Relaxed structures from a DFT study of a Si vacancy near the interface of SiO2 on the polar faces of 4H-SiC

They can include metastable forms and reference structures, such as a clean host or a free molecule. Learned potentials proposed many of the starting structures, and made any amorphous part.

A periodic cell (C91H8O63Si119, charge -3, net moment 1 μB), relaxed in r2SCAN:
281
Lattice="11.0972 0 0 -0.4268 11.089 0 -0.8096 0.6209 25.9901" pbc="T T T"
C 4.06 4.634 0.493
C 4.932 1.633 0.633
C 3.168 7.624 0.616
C 10.848 0.11 0.749
C 7.959 1.041 0.722
C 1.884 2.381 0.744
C 0.971 5.299 0.717
C 6.157 6.861 0.686
C 8.273 9.026 0.687
C 2.316 10.559 0.745
C 10.013 3.051 0.77
C 7.032 3.888 0.763
C 9.181 6.065 0.802
C 0.181 8.287 0.786
C 5.302 9.815 0.766
Si 3.624 2.896 1.232
Si 2.752 5.852 1.171
Si 6.596 2.174 1.345
Si 5.738 5.127 1.292
Si 7.853 7.319 1.349
Si 4.877 8.085 1.329
Si 1.892 8.816 1.34
Si 7.031 10.32 1.269
Si 1.458 0.661 1.375
Si 0.605 3.578 1.381
Si 8.736 4.316 1.388
Si -0.227 6.583 1.43
Si 9.982 9.497 1.372
Si 4.034 11.041 1.358
Si 9.63 1.364 1.489
C 3.62 2.896 3.145
C 2.75 5.841 3.11
C 1.467 0.668 3.243
C 6.594 2.149 3.22
C 0.617 3.607 3.247
C 5.728 5.109 3.18
C 7.876 7.317 3.219
C 4.878 8.07 3.199
C 1.904 8.804 3.216
C 9.999 9.519 3.241
C 7.034 10.311 3.176
C 4.034 11.035 3.225
C 9.601 1.388 3.315
C 8.736 4.354 3.25
C -0.222 6.57 3.273
Si 5.309 3.383 3.843
Si 2.34 4.122 3.822
Si 4.449 6.34 3.824
Si 6.591 8.569 3.838
Si 6.17 0.427 3.864
Si 3.184 1.177 3.857
Si 0.209 1.894 3.922
Si 8.297 2.631 3.894
Si 10.445 4.843 3.895
Si 7.438 5.593 3.856
Si 1.496 7.071 3.853
Si 9.583 7.804 3.889
Si 3.607 9.304 3.866
Si 0.618 10.026 3.88
Si 8.727 10.75 3.898
C 6.171 0.414 5.741
C 3.183 1.172 5.742
C 5.313 3.375 5.728
C 2.343 4.12 5.715
C 7.443 5.595 5.732
C 4.455 6.341 5.708
C 1.495 7.072 5.733
C 6.592 8.564 5.717
C 3.609 9.301 5.741
C 0.2 1.897 5.783
C 8.296 2.631 5.763
C 10.443 4.85 5.762
C 9.59 7.808 5.756
C 0.621 10.031 5.757
C 8.728 10.755 5.763
Si 1.483 0.667 6.411
Si 9.578 1.393 6.398
Si 6.584 2.132 6.393
Si 3.612 2.889 6.395
Si 0.641 3.629 6.391
Si 8.726 4.363 6.385
Si 5.726 5.108 6.364
Si 2.767 5.839 6.388
Si -0.211 6.581 6.386
Si 7.867 7.332 6.367
Si 4.885 8.066 6.389
Si 1.91 8.801 6.398
Si 10.013 9.533 6.41
Si 7.019 10.273 6.405
Si 4.035 11.021 6.401
C 8.729 4.363 8.247
C 5.724 5.106 8.221
C -0.207 6.587 8.247
C 7.869 7.339 8.218
C 1.479 0.673 8.285
C 9.575 1.395 8.256
C 6.581 2.122 8.261
C 3.615 2.882 8.279
C 0.644 3.632 8.254
C 2.765 5.832 8.252
C 4.886 8.066 8.252
C 1.909 8.805 8.255
C 10.016 9.537 8.279
C 7.024 10.276 8.264
C 4.029 11.018 8.264
Si 9.161 6.128 8.844
Si 7.869 0.903 8.941
Si 1.911 2.403 8.931
Si 10.039 3.111 8.862
Si 6.984 3.861 8.852
Si 4.033 4.615 8.922
Si 1.068 5.355 8.931
Si 6.158 6.839 8.889
Si 0.216 8.309 8.923
Si 8.291 9.05 8.914
Si 2.342 10.516 8.923
Si -0.662 11.269 8.917
Si 4.88 1.634 8.961
Si 3.186 7.562 8.962
Si 5.316 9.788 8.979
C 10.048 3.106 10.714
C 6.98 3.841 10.696
C 9.171 6.134 10.686
C 6.304 6.699 10.703
C 3.04 7.515 10.735
C 7.906 0.933 10.839
C 1.903 2.411 10.829
C 4.03 4.616 10.819
C 1.043 5.323 10.827
C 0.18 8.319 10.802
C 8.293 9.061 10.8
C 5.359 9.945 10.752
C 2.329 10.526 10.8
C -0.663 11.285 10.8
C 4.862 1.669 10.876
Si 8.724 4.37 11.107
Si 1.486 0.669 11.41
Si 6.603 2.151 11.445
Si 5.751 5.11 11.41
Si 2.781 5.899 11.44
Si -0.241 6.572 11.397
Si 7.861 7.331 11.418
Si 1.95 8.77 11.411
Si 10.004 9.549 11.398
Si 6.97 10.265 11.444
Si 9.591 1.438 11.453
Si 3.601 2.916 11.495
Si 0.6 3.627 11.457
Si 4.058 10.95 11.468
C 8.738 4.353 12.832
C 1.481 0.683 13.273
C 5.811 5.095 13.301
C -0.277 6.544 13.304
C 7.9 7.29 13.324
C 1.893 8.801 13.305
C 10.016 9.571 13.267
C 9.593 1.466 13.433
C 6.622 2.178 13.379
C 0.57 3.633 13.418
C 2.789 5.87 13.358
C 7.026 10.287 13.359
C 4.021 10.986 13.409
C 3.582 2.929 13.46
Si 10.2 4.806 13.849
Si 7.63 5.458 13.803
C 4.931 8.076 13.758
Si 8.354 2.886 13.874
Si 1.441 7.081 13.891
Si 9.603 7.825 13.852
Si 0.629 10.037 13.877
Si 8.728 10.79 13.927
Si 6.166 0.422 13.953
Si 3.178 1.147 13.951
Si 0.231 1.883 13.992
Si 5.35 3.413 13.953
Si 2.261 4.217 14.026
Si 4.557 6.36 13.959
Si 6.618 8.534 14.035
Si 3.59 9.2 14.074
C 8.724 4.41 15.151
H 1.275 7.125 15.344
O 9.622 7.981 15.495
O 0.642 10.225 15.535
O 6.057 0.471 15.589
O 2.959 1.047 15.598
O 5.514 3.522 15.612
O 4.688 6.008 15.606
O 8.8 10.57 15.578
O 0.43 1.67 15.673
O 2.013 4.464 15.671
O 7.089 8.602 15.677
O 3.158 9.061 15.734
Si 8.578 9.053 16.137
Si 1.539 0.544 16.203
H 8.709 4.448 16.238
Si 5.157 4.796 16.533
H 10.392 1.715 17.047
Si 6.205 0.797 17.131
Si 2.422 5.108 17.096
Si 3.035 8.254 17.117
O 2.467 6.721 17.156
O 7.434 1.831 17.336
O 3.868 4.467 17.478
O 6.263 5.179 17.666
O 8.861 9.009 17.722
O 4.88 1.518 17.763
O 4.522 8.216 17.77
O 1.248 11.476 17.819
O 10.022 1.561 17.933
O 6.057 10.472 17.896
O 2.044 9.027 18.168
O 1.493 4.565 18.329
Si 8.616 2.176 18.37
O 8.742 3.794 18.55
Si 5.573 9.094 18.594
O 8.955 6.513 18.714
Si 8.411 8.034 18.913
Si 1.472 10.315 18.944
O 6.799 8.109 18.985
Si 4.538 2.227 19.175
O 2.965 2.57 19.348
Si 5.861 5.033 19.255
O 5.442 3.498 19.537
Si 8.688 5.11 19.488
Si 1.865 3.702 19.651
H 4.833 5.97 19.7
O 0.052 10.071 19.682
O 8.182 1.466 19.77
O 4.868 9.536 19.981
O 7.211 5.255 20.134
O 0.498 3.019 20.209
O 2.505 10.661 20.181
O 4.973 1.145 20.293
O 9.027 8.617 20.289
O 9.776 4.908 20.67
Si 4.063 10.745 20.657
Si 10.075 9.718 20.826
O 2.415 4.657 20.882
Si 8.661 1.19 21.276
Si -0.542 3.634 21.299
O 9.244 11.01 21.345
O 9.498 2.506 21.74
O 1.046 6.715 21.753
O -0.247 9.04 22.084
O 7.335 0.953 22.201
Si 1.641 5.26 22.173
O 4.521 10.654 22.218
O 0.392 4.242 22.504
Si 0.185 7.65 22.756
Si 5.614 11.525 23.053
O 9.958 6.804 23.198
O 2.526 5.52 23.505
O 5.207 1.57 23.818
O 1.137 7.924 24.043
O 8.835 4.459 24.085
O 4.098 3.702 24.209
O 9.767 2.033 24.31
O 5.075 5.992 24.295
O 3.93 8.181 24.258
O 6.668 8.253 24.264
O 2.382 10.116 24.322
O 8.706 10.378 24.322
O 6.164 10.661 24.29
O -0.002 11.239 24.321
O 2.617 1.583 24.354
Si 9.588 5.877 24.465
Si 3.674 5.179 24.606
Si 4.069 2.207 24.747
Si 5.316 7.514 24.817
Si 2.438 8.563 24.766
Si 7.312 9.675 24.831
Si 1.496 11.319 24.901
Si 9.632 11.626 24.884
Si 8.799 3.123 25.04
O 7.444 2.145 25.308
O -0.094 5.671 25.272
O 8.536 6.757 25.339
H 0.991 3.015 25.64
H 6.257 4.496 25.659
H -0.648 8.861 25.682
H 4.462 10.448 25.664

A periodic cell (C91H8O63Si119, charge -3, net moment 1 μB), relaxed in r2SCAN:
281
Lattice="11.0972 0 0 -0.4268 11.089 0 -0.8096 0.6209 25.9901" pbc="T T T"
C 4.061 4.632 0.494
C 4.933 1.631 0.635
C 3.169 7.622 0.617
C 7.96 1.038 0.725
C 1.885 2.379 0.746
C 0.971 5.297 0.719
C 6.157 6.859 0.688
C 8.274 9.024 0.689
C 2.317 10.557 0.746
C 10.849 0.107 0.751
C 10.014 3.049 0.772
C 7.033 3.886 0.765
C 9.182 6.062 0.804
C 0.181 8.284 0.788
C 5.303 9.812 0.768
Si 3.624 2.894 1.233
Si 2.753 5.849 1.173
Si 6.597 2.171 1.346
Si 5.739 5.125 1.294
Si 4.878 8.082 1.331
Si 1.893 8.814 1.341
Si 7.032 10.317 1.272
Si 1.458 0.659 1.377
Si 0.606 3.575 1.383
Si 8.737 4.314 1.39
Si -0.226 6.581 1.431
Si 7.854 7.317 1.351
Si 9.982 9.495 1.374
Si 4.035 11.038 1.359
Si 9.631 1.362 1.491
C 3.621 2.894 3.147
C 2.751 5.839 3.111
C 1.467 0.665 3.245
C 6.595 2.146 3.222
C 0.618 3.605 3.25
C 5.729 5.106 3.181
C 7.877 7.315 3.221
C 4.879 8.068 3.201
C 1.905 8.802 3.217
C 10 9.517 3.243
C 7.035 10.309 3.178
C 4.035 11.033 3.226
C 9.602 1.385 3.317
C 8.737 4.351 3.252
C -0.222 6.567 3.274
Si 5.31 3.38 3.845
Si 2.341 4.12 3.823
Si 4.45 6.337 3.826
Si 6.592 8.566 3.841
Si 6.171 0.425 3.866
Si 3.184 1.175 3.858
Si 0.21 1.892 3.924
Si 8.298 2.628 3.897
Si 10.445 4.841 3.897
Si 7.439 5.59 3.859
Si 1.497 7.068 3.853
Si 9.584 7.801 3.891
Si 3.608 9.302 3.867
Si 0.618 10.024 3.881
Si 8.727 10.747 3.901
C 6.171 0.411 5.743
C 3.183 1.17 5.743
C 5.314 3.371 5.729
C 2.344 4.119 5.718
C 7.443 5.592 5.734
C 4.457 6.338 5.71
C 1.496 7.07 5.734
C 6.593 8.561 5.72
C 3.61 9.299 5.741
C 0.2 1.895 5.785
C 8.297 2.628 5.765
C 10.443 4.847 5.763
C 9.59 7.805 5.757
C 0.621 10.029 5.759
C 8.728 10.753 5.766
Si 1.483 0.666 6.412
Si 9.578 1.391 6.401
Si 6.585 2.129 6.396
Si 3.615 2.887 6.397
Si 0.642 3.627 6.391
Si 8.726 4.361 6.389
Si 5.728 5.104 6.37
Si 2.769 5.838 6.385
Si -0.213 6.578 6.385
Si 7.867 7.327 6.375
Si 4.89 8.063 6.391
Si 1.911 8.799 6.393
Si 10.012 9.529 6.411
Si 7.018 10.27 6.409
Si 4.035 11.02 6.401
C 5.724 5.099 8.222
C -0.206 6.583 8.247
C 7.87 7.335 8.22
C 1.479 0.671 8.286
C 9.576 1.392 8.259
C 6.582 2.118 8.263
C 3.616 2.881 8.28
C 0.646 3.63 8.255
C 8.73 4.36 8.25
C 2.767 5.834 8.256
C 4.9 8.062 8.255
C 1.91 8.803 8.256
C 10.016 9.535 8.28
C 7.023 10.272 8.267
C 4.027 11.018 8.264
Si 7.868 0.897 8.944
Si 1.914 2.402 8.933
Si 10.039 3.11 8.864
Si 6.985 3.857 8.863
Si 4.043 4.612 8.924
Si 1.068 5.353 8.924
Si 9.158 6.125 8.852
Si 6.171 6.819 8.939
Si 3.207 7.569 8.915
Si 0.212 8.305 8.916
Si 8.288 9.04 8.917
Si 2.342 10.52 8.922
Si -0.663 11.267 8.918
Si 4.883 1.634 8.964
Si 5.312 9.789 8.982
C 10.059 3.104 10.716
C 6.99 3.815 10.703
C 9.191 6.128 10.691
C 6.276 6.705 10.715
C 3.017 7.521 10.73
C 7.907 0.915 10.842
C 1.909 2.413 10.831
C 4.047 4.613 10.821
C 1.067 5.337 10.824
C 0.197 8.311 10.798
C 8.294 9.043 10.801
C 5.34 9.952 10.754
C 2.33 10.537 10.802
C -0.661 11.279 10.801
C 4.863 1.674 10.879
Si 8.727 4.367 11.109
Si 1.482 0.676 11.413
Si 6.612 2.142 11.446
Si 5.789 5.129 11.391
Si -0.239 6.566 11.4
Si 7.826 7.298 11.397
Si 1.931 8.813 11.435
Si 10 9.543 11.397
Si 6.966 10.247 11.443
Si 9.591 1.433 11.454
Si 3.61 2.919 11.497
Si 0.61 3.629 11.458
Si 2.803 5.861 11.461
Si 4.06 10.967 11.471
C 8.745 4.348 12.835
C 1.483 0.683 13.276
C 5.821 5.089 13.3
C -0.27 6.541 13.306
C 7.9 7.282 13.321
C 1.895 8.805 13.313
C 10.019 9.566 13.265
C 9.597 1.462 13.433
C 6.628 2.172 13.382
C 0.577 3.634 13.418
C 2.799 5.87 13.361
C 7.026 10.28 13.358
C 4.023 10.989 13.413
C 3.587 2.93 13.463
Si 7.634 5.455 13.803
Si 9.599 7.818 13.847
C 4.927 8.078 13.762
Si 8.359 2.883 13.876
Si 10.203 4.803 13.853
Si 1.444 7.079 13.893
Si 0.624 10.041 13.883
Si 8.727 10.785 13.925
Si 6.17 0.42 13.956
Si 3.182 1.149 13.955
Si 0.233 1.883 13.993
Si 5.36 3.413 13.952
Si 2.268 4.213 14.031
Si 4.575 6.357 13.96
Si 6.621 8.525 14.031
Si 3.596 9.205 14.085
C 8.733 4.404 15.155
H 1.289 7.126 15.346
O 9.625 7.977 15.491
O 0.64 10.228 15.539
O 6.059 0.463 15.593
O 2.96 1.049 15.601
O 5.516 3.516 15.614
O 4.695 6.006 15.608
O 8.801 10.564 15.576
O 0.432 1.673 15.675
O 2.017 4.468 15.672
O 7.089 8.595 15.675
O 3.154 9.068 15.741
Si 8.579 9.046 16.134
Si 1.539 0.547 16.207
H 8.721 4.441 16.242
Si 5.163 4.792 16.534
H 10.392 1.718 17.048
Si 6.208 0.794 17.134
Si 2.428 5.109 17.099
Si 3.037 8.256 17.122
O 2.471 6.723 17.158
O 7.437 1.828 17.337
O 3.873 4.466 17.48
O 6.267 5.175 17.668
O 8.862 9.004 17.72
O 4.884 1.516 17.766
O 4.524 8.218 17.771
O 1.25 11.477 17.822
O 10.025 1.562 17.936
O 6.062 10.471 17.901
O 2.045 9.026 18.174
O 1.498 4.565 18.331
Si 8.617 2.174 18.373
O 8.741 3.791 18.556
Si 5.576 9.093 18.597
O 8.956 6.51 18.716
Si 8.413 8.031 18.913
Si 1.473 10.316 18.948
O 6.8 8.107 18.987
Si 4.541 2.226 19.178
O 2.968 2.568 19.349
Si 5.863 5.031 19.257
O 5.444 3.497 19.541
Si 8.689 5.108 19.491
Si 1.867 3.701 19.653
H 4.835 5.97 19.7
O 0.053 10.074 19.686
O 8.183 1.462 19.772
O 4.869 9.534 19.983
O 7.212 5.256 20.138
O 0.5 3.019 20.209
O 2.507 10.661 20.184
O 4.976 1.145 20.297
O 9.03 8.615 20.288
O 9.777 4.907 20.673
Si 4.065 10.744 20.66
Si 10.076 9.716 20.828
O 2.418 4.655 20.884
Si 8.662 1.188 21.278
Si -0.54 3.632 21.3
O 9.243 11.006 21.349
O 9.501 2.504 21.74
O 1.047 6.712 21.755
O -0.246 9.037 22.085
O 7.337 0.953 22.203
Si 1.643 5.258 22.175
O 4.524 10.652 22.221
O 0.394 4.239 22.506
Si 0.186 7.648 22.758
Si 5.615 11.524 23.056
O 9.959 6.801 23.2
O 2.528 5.518 23.507
O 5.208 1.568 23.82
O 1.138 7.921 24.044
O 8.836 4.456 24.086
O 4.1 3.7 24.211
O 9.768 2.03 24.311
O 5.076 5.99 24.297
O 3.931 8.179 24.259
O 6.669 8.251 24.266
O 2.383 10.114 24.324
O 8.707 10.375 24.324
O 6.165 10.659 24.293
O -0.001 11.236 24.322
O 2.618 1.581 24.356
Si 9.588 5.875 24.467
Si 3.675 5.176 24.608
Si 4.07 2.205 24.749
Si 5.317 7.512 24.818
Si 2.439 8.561 24.768
Si 7.313 9.673 24.834
Si 1.497 11.317 24.902
Si 9.633 11.624 24.886
Si 8.8 3.12 25.042
O 7.445 2.142 25.31
O -0.094 5.669 25.273
O 8.537 6.754 25.341
H 0.992 3.013 25.642
H 6.258 4.494 25.661
H -0.648 8.859 25.683
H 4.463 10.446 25.666

A periodic cell (C91H8O63Si119, charge -2), relaxed in r2SCAN:
281
Lattice="11.0972 0 0 -0.4268 11.089 0 -0.8096 0.6209 25.9901" pbc="T T T"
C 4.062 4.631 0.494
C 4.933 1.63 0.635
C 3.171 7.62 0.617
C 7.962 1.037 0.724
C 1.886 2.377 0.746
C 0.973 5.296 0.717
C 6.159 6.857 0.687
C 8.276 9.022 0.689
C 2.318 10.555 0.746
C 10.851 0.106 0.751
C 10.015 3.047 0.772
C 7.035 3.885 0.764
C 9.184 6.061 0.803
C 0.184 8.283 0.788
C 5.305 9.811 0.768
Si 3.626 2.893 1.229
Si 2.755 5.848 1.167
Si 6.598 2.17 1.342
Si 5.74 5.124 1.289
Si 7.855 7.316 1.346
Si 4.879 8.081 1.326
Si 1.895 8.813 1.337
Si 7.034 10.316 1.265
Si 1.46 0.657 1.373
Si 0.607 3.574 1.378
Si 8.739 4.312 1.385
Si -0.224 6.58 1.428
Si 9.984 9.494 1.37
Si 4.036 11.037 1.355
Si 9.634 1.36 1.488
C 3.622 2.892 3.147
C 2.752 5.837 3.112
C 1.47 0.664 3.246
C 6.597 2.145 3.222
C 0.62 3.604 3.249
C 5.731 5.105 3.181
C 7.879 7.314 3.22
C 4.881 8.067 3.2
C 1.906 8.8 3.218
C 10.002 9.516 3.243
C 7.037 10.308 3.178
C 4.037 11.031 3.227
C 9.604 1.383 3.317
C 8.738 4.35 3.251
C -0.219 6.566 3.274
Si 5.312 3.379 3.838
Si 2.343 4.119 3.818
Si 4.451 6.336 3.819
Si 1.499 7.067 3.849
Si 6.594 8.566 3.833
Si 6.173 0.424 3.859
Si 3.187 1.173 3.853
Si 0.212 1.89 3.919
Si 8.3 2.627 3.89
Si 10.447 4.839 3.891
Si 7.441 5.589 3.852
Si 9.586 7.8 3.884
Si 3.609 9.301 3.861
Si 0.621 10.022 3.876
Si 8.73 10.746 3.895
C 6.174 0.411 5.742
C 3.186 1.167 5.745
C 5.315 3.371 5.728
C 2.345 4.116 5.718
C 7.445 5.592 5.733
C 4.457 6.338 5.71
C 1.498 7.068 5.734
C 6.594 8.561 5.719
C 3.611 9.299 5.742
C 0.203 1.893 5.785
C 8.299 2.628 5.763
C 10.446 4.846 5.762
C 9.592 7.805 5.756
C 0.624 10.027 5.76
C 8.73 10.751 5.766
Si 1.486 0.663 6.408
Si 9.581 1.391 6.393
Si 6.587 2.131 6.386
Si 3.616 2.885 6.39
Si 0.643 3.625 6.386
Si 8.729 4.359 6.38
Si 5.729 5.103 6.358
Si 2.768 5.835 6.38
Si -0.211 6.576 6.379
Si 7.871 7.327 6.361
Si 4.888 8.063 6.376
Si 1.912 8.796 6.39
Si 10.016 9.528 6.404
Si 7.022 10.271 6.398
Si 4.039 11.019 6.393
C 8.731 4.361 8.248
C 5.724 5.101 8.219
C -0.206 6.582 8.246
C 7.872 7.338 8.216
C 1.484 0.667 8.288
C 9.58 1.391 8.257
C 6.584 2.121 8.259
C 3.618 2.877 8.28
C 0.647 3.627 8.255
C 2.766 5.827 8.254
C 4.891 8.06 8.256
C 1.913 8.8 8.258
C 10.02 9.534 8.28
C 7.027 10.275 8.268
C 4.036 11.014 8.27
Si 6.987 3.861 8.849
Si 9.161 6.124 8.841
Si 7.874 0.907 8.931
Si 1.914 2.399 8.93
Si 10.04 3.109 8.859
Si 4.038 4.607 8.918
Si 1.064 5.349 8.921
Si 6.171 6.825 8.893
Si 3.19 7.554 8.929
Si 0.215 8.303 8.915
Si 8.298 9.045 8.91
Si 5.321 9.78 8.948
Si 2.343 10.514 8.923
Si -0.658 11.266 8.915
Si 4.885 1.636 8.953
C 10.05 3.103 10.715
C 6.982 3.84 10.696
C 9.171 6.132 10.685
C 6.289 6.712 10.699
C 3.027 7.504 10.734
C 7.896 0.93 10.835
C 1.907 2.408 10.831
C 4.036 4.602 10.82
C 1.046 5.331 10.823
C 0.196 8.307 10.799
C 8.305 9.054 10.801
C 5.367 9.95 10.76
C 2.332 10.524 10.807
C -0.66 11.281 10.801
C 4.876 1.651 10.873
Si 8.726 4.367 11.11
Si 1.483 0.672 11.418
Si 5.758 5.121 11.409
Si -0.244 6.569 11.405
Si 7.85 7.323 11.417
Si 1.945 8.79 11.44
Si 10.015 9.549 11.405
Si 9.594 1.433 11.459
Si 6.606 2.153 11.454
Si 3.602 2.905 11.503
Si 0.604 3.623 11.463
Si 2.784 5.867 11.462
Si 7.001 10.262 11.469
Si 4.038 10.954 11.502
C 8.739 4.353 12.835
C 1.482 0.683 13.277
C 5.812 5.1 13.298
C -0.278 6.543 13.307
C 7.895 7.29 13.323
C 1.893 8.802 13.318
C 10.019 9.57 13.27
C 9.594 1.466 13.436
C 6.623 2.181 13.383
C 0.571 3.634 13.419
C 2.79 5.87 13.364
C 7.029 10.29 13.365
C 4.02 10.988 13.422
C 3.584 2.929 13.464
C 4.925 8.088 13.745
Si 7.631 5.458 13.807
Si 8.356 2.888 13.882
Si 10.199 4.806 13.855
Si 1.437 7.079 13.901
Si 9.599 7.825 13.856
Si 0.626 10.042 13.89
Si 8.734 10.79 13.938
Si 6.169 0.429 13.967
Si 3.175 1.152 13.965
Si 0.232 1.884 14
Si 5.351 3.42 13.96
Si 2.26 4.215 14.038
Si 4.563 6.364 13.966
Si 6.619 8.534 14.042
Si 3.586 9.204 14.101
C 8.724 4.411 15.155
H 1.274 7.125 15.352
O 9.616 7.978 15.495
O 0.641 10.229 15.542
O 6.058 0.468 15.596
O 2.957 1.047 15.605
O 5.515 3.537 15.612
O 4.704 6.027 15.605
O 8.8 10.565 15.582
O 0.432 1.673 15.675
O 2.009 4.468 15.673
O 7.084 8.601 15.675
O 3.157 9.061 15.744
Si 8.574 9.048 16.148
Si 1.536 0.547 16.219
H 8.709 4.448 16.242
Si 5.162 4.81 16.541
Si 6.21 0.791 17.144
H 10.391 1.728 17.062
Si 2.417 5.11 17.106
O 2.462 6.725 17.149
Si 3.034 8.255 17.136
O 7.441 1.824 17.334
O 3.867 4.477 17.471
O 6.264 5.19 17.671
O 8.855 9.003 17.728
O 4.884 1.512 17.765
O 4.523 8.214 17.775
O 1.247 11.479 17.828
O 10.021 1.556 17.943
O 6.062 10.462 17.895
O 2.04 9.031 18.174
O 1.491 4.563 18.333
Si 8.615 2.174 18.38
O 8.739 3.793 18.547
Si 5.574 9.09 18.606
O 8.956 6.51 18.715
Si 8.41 8.028 18.925
O 6.797 8.102 18.992
Si 1.468 10.317 18.959
Si 4.541 2.225 19.179
O 2.969 2.573 19.34
Si 5.866 5.034 19.264
O 5.449 3.496 19.527
Si 8.694 5.106 19.491
Si 1.866 3.699 19.657
H 4.835 5.967 19.709
O 0.046 10.072 19.687
O 8.176 1.464 19.775
O 4.864 9.538 19.985
O 7.217 5.253 20.14
O 0.502 3.012 20.212
O 2.503 10.662 20.19
O 4.973 1.145 20.298
O 9.027 8.614 20.295
O 9.785 4.903 20.667
Si 4.062 10.746 20.667
Si 10.073 9.717 20.834
O 2.418 4.656 20.883
Si 8.659 1.189 21.282
Si -0.537 3.629 21.302
O 9.24 11.008 21.351
O 9.499 2.505 21.741
O 1.048 6.714 21.754
O -0.245 9.039 22.089
O 7.335 0.954 22.207
Si 1.643 5.26 22.175
O 4.522 10.653 22.225
O 0.396 4.24 22.507
Si 0.187 7.648 22.757
Si 5.616 11.523 23.06
O 9.96 6.801 23.199
O 2.529 5.521 23.506
O 5.211 1.567 23.827
O 1.138 7.921 24.046
O 8.836 4.456 24.088
O 4.098 3.699 24.211
O 9.771 2.029 24.311
O 5.079 5.987 24.299
O 3.934 8.177 24.259
O 6.673 8.248 24.266
O 2.388 10.114 24.325
O 8.709 10.373 24.324
O 6.166 10.656 24.296
O 0 11.233 24.323
O 2.617 1.581 24.357
Si 9.59 5.874 24.465
Si 3.676 5.176 24.604
Si 4.069 2.204 24.747
Si 5.32 7.51 24.814
Si 2.441 8.559 24.764
Si 7.315 9.67 24.83
Si 1.499 11.315 24.899
Si 9.634 11.622 24.882
Si 8.802 3.119 25.039
O 7.447 2.14 25.311
O -0.092 5.665 25.274
O 8.542 6.756 25.342
H 0.994 3.011 25.641
H 6.259 4.493 25.66
H -0.645 8.857 25.683
H 4.464 10.445 25.666
